Relaxed structures from a DFT study of an ordered monolayer of the alkyne C8H6 (Ge-H* + R-C≡CH → Ge-CH=CHR*, R = phenyl) on Ge(100)-(2×1), with one H on each dimer atom; 3.13 molecules per nm², 2 per cell

They can include metastable forms, forms that only their symmetry keeps from distorting, and reference structures, such as a clean host or a free molecule. Many lattices were held, and may come from another functional. Learned potentials proposed many of the starting structures, and made any amorphous part.

A slab (16 C, 28 Ge and 24 H atoms), relaxed in rev-vdW-DF2 with the first 16 atoms held:
68
Lattice="5.6567 -5.6567 0 5.6567 5.6567 0 0 0 36" pbc="T T F"
H 4.811 -3.675 1
H 6.503 -1.982 1
H 1.98 -0.848 1.007
H 7.639 -0.846 1
H 3.677 0.848 1.007
H 9.331 0.846 1
H 4.808 1.98 1.007
H 6.505 3.677 1.007
Ge 5.657 -2.828 1.937
Ge 2.828 0 1.937
Ge 8.485 0 1.937
Ge 5.657 2.828 1.937
Ge 4.243 -1.414 3.352
Ge 1.414 1.414 3.352
Ge 7.071 1.414 3.352
Ge 4.243 4.243 3.352
Ge 5.635 -5.634 4.8
Ge 2.849 -2.85 4.796
Ge 8.462 -2.805 4.8
Ge 5.676 -0.02 4.796
Ge 1.419 -1.412 6.168
Ge 4.246 1.418 6.168
Ge 7.065 -1.411 6.326
Ge 9.894 1.416 6.326
Ge 2.836 -0.001 7.571
Ge 5.664 2.828 7.572
Ge 5.654 -2.83 7.823
Ge 8.484 -0.002 7.823
Ge 1.489 1.327 9.149
Ge 4.173 -1.326 9.165
Ge 7.001 1.503 9.166
Ge 4.319 4.157 9.15
Ge 2.299 -2.274 10.459
Ge 5.125 0.554 10.457
Ge 3.328 2.307 10.471
Ge 6.158 5.136 10.473
H 6.369 -2.81 11.815
H 9.195 0.017 11.799
H 2.685 -2.661 11.919
H 5.507 0.166 11.918
C 2.767 2.752 12.285
C 5.589 5.582 12.284
C 7.128 -2.718 12.607
C 9.947 0.111 12.597
H 0.716 0.039 13.044
H 3.557 2.865 13.038
H 4.624 -1.963 13.091
H 7.436 0.85 13.057
C 6.577 -2.371 13.921
C 9.384 0.459 13.905
C 5.231 -1.97 14.001
C 8.034 0.851 13.972
H 8.379 -2.729 15.076
C 7.334 -2.41 15.107
H 11.179 0.118 15.077
C 10.131 0.43 15.098
C 4.665 -1.587 15.215
C 7.456 1.235 15.18
H 6.404 1.532 15.208
H 3.616 -1.282 15.253
C 6.765 -2.039 16.322
C 9.55 0.802 16.306
C 5.432 -1.619 16.381
C 8.214 1.214 16.352
H 7.369 -2.068 17.232
H 10.146 0.782 17.221
H 4.991 -1.328 17.337
H 7.763 1.506 17.303

A slab (16 C, 28 Ge and 24 H atoms), relaxed in rev-vdW-DF2 with the first 16 atoms held:
68
Lattice="8.4851 -2.8284 0 5.6567 5.6567 0 0 0 36" pbc="T T F"
H 6.503 -1.982 1
H 7.639 -0.846 1
H 3.677 0.848 1.007
H 9.331 0.846 1
H 4.808 1.98 1.007
H 10.467 1.982 1
H 6.505 3.677 1.007
H 7.637 4.808 1.007
Ge 2.828 0 1.937
Ge 8.485 0 1.937
Ge 5.657 2.828 1.937
Ge 11.313 2.828 1.937
Ge 4.243 -1.414 3.352
Ge 1.414 1.414 3.352
Ge 7.071 1.414 3.352
Ge 4.243 4.243 3.352
Ge 8.465 -2.807 4.781
Ge 5.677 -0.021 4.785
Ge 11.293 0.022 4.781
Ge 8.505 2.807 4.786
Ge 4.24 1.416 6.14
Ge 7.068 4.244 6.14
Ge 7.075 -1.414 6.299
Ge 9.903 1.414 6.298
Ge 2.822 0.005 7.529
Ge 5.651 2.834 7.53
Ge 8.485 0.004 7.781
Ge 11.314 2.832 7.78
Ge 4.158 -1.337 9.094
Ge 1.483 1.334 9.112
Ge 6.986 1.492 9.095
Ge 4.311 4.162 9.114
Ge 5.147 0.514 10.4
Ge 3.356 2.283 10.389
Ge 7.976 3.343 10.4
Ge 6.186 5.112 10.389
H 7.778 0.006 11.715
H 10.61 2.837 11.706
H 2.981 2.668 11.851
H 5.813 5.499 11.851
C 5.728 0.094 12.211
C 8.562 2.919 12.209
C 7.031 -0.076 12.519
C 9.866 2.751 12.513
H 9.544 -0.807 12.986
H 4.951 -0.011 12.978
H 12.381 2.02 12.969
H 7.787 2.811 12.978
C 7.602 -0.384 13.834
C 10.442 2.44 13.824
C 8.953 -0.772 13.906
C 11.793 2.052 13.891
C 6.864 -0.31 15.029
H 5.816 0.002 15.003
C 9.708 2.512 15.022
H 8.66 2.822 15
C 9.541 -1.107 15.124
C 12.386 1.717 15.106
H 4.955 4.254 15.134
H 2.11 1.43 15.156
C 7.454 -0.633 16.247
C 10.303 2.187 16.237
C 8.792 -1.039 16.3
C 11.641 1.781 16.285
H 6.865 -0.575 17.165
H 12.104 1.53 17.242
H 9.717 2.243 17.158
H 9.252 -1.29 17.259

A slab (16 C, 28 Ge and 24 H atoms), relaxed in rev-vdW-DF2 with the first 16 atoms held:
68
Lattice="8.4851 -2.8284 0 5.6567 5.6567 0 0 0 36" pbc="T T F"
H 6.503 -1.982 1
H 7.639 -0.846 1
H 3.677 0.848 1.007
H 9.331 0.846 1
H 4.808 1.98 1.007
H 10.467 1.982 1
H 6.505 3.677 1.007
H 7.637 4.808 1.007
Ge 2.828 0 1.937
Ge 8.485 0 1.937
Ge 5.657 2.828 1.937
Ge 11.313 2.828 1.937
Ge 4.243 -1.414 3.352
Ge 1.414 1.414 3.352
Ge 7.071 1.414 3.352
Ge 4.243 4.243 3.352
Ge 8.464 -2.809 4.781
Ge 5.676 -0.02 4.784
Ge 11.294 0.021 4.782
Ge 8.508 2.806 4.784
Ge 4.244 1.418 6.143
Ge 7.072 4.242 6.137
Ge 7.072 -1.416 6.296
Ge 9.902 1.41 6.301
Ge 2.818 0.008 7.526
Ge 5.666 2.826 7.534
Ge 8.482 -0.004 7.783
Ge 11.312 2.832 7.779
Ge 4.145 -1.34 9.086
Ge 1.493 1.343 9.12
Ge 6.983 1.47 9.114
Ge 4.334 4.174 9.099
Ge 5.104 0.505 10.406
Ge 3.364 2.323 10.382
Ge 7.975 3.318 10.412
Ge 6.2 5.116 10.402
H 8.473 0.729 11.803
H 2.985 2.742 11.83
H 5.779 5.491 11.86
C 5.582 -0.037 12.215
C 8.609 2.796 12.18
H 6.138 -0.981 12.301
C 8.773 1.503 12.525
H 8.907 3.607 12.857
H 9.281 -1.058 13.014
H 4.776 1.654 13.185
C 5.314 0.703 13.309
C 9.347 0.968 13.763
C 9.572 -0.419 13.853
H 6.436 -1.605 14.35
C 5.702 0.41 14.691
H 9.543 2.851 14.826
C 9.716 1.772 14.858
C 10.168 -0.984 14.979
H 1.864 0.767 15.018
C 6.283 -0.81 15.086
H 5.05 2.351 15.378
C 5.509 1.402 15.67
C 10.3 1.207 15.988
C 10.536 -0.171 16.053
C 6.672 -1.018 16.405
H 7.135 -1.967 16.688
H 10.575 1.849 16.829
H 2.519 2.22 16.938
C 5.898 1.193 16.992
C 6.486 -0.017 17.364
H 5.745 1.98 17.735
H 6.799 -0.182 18.397
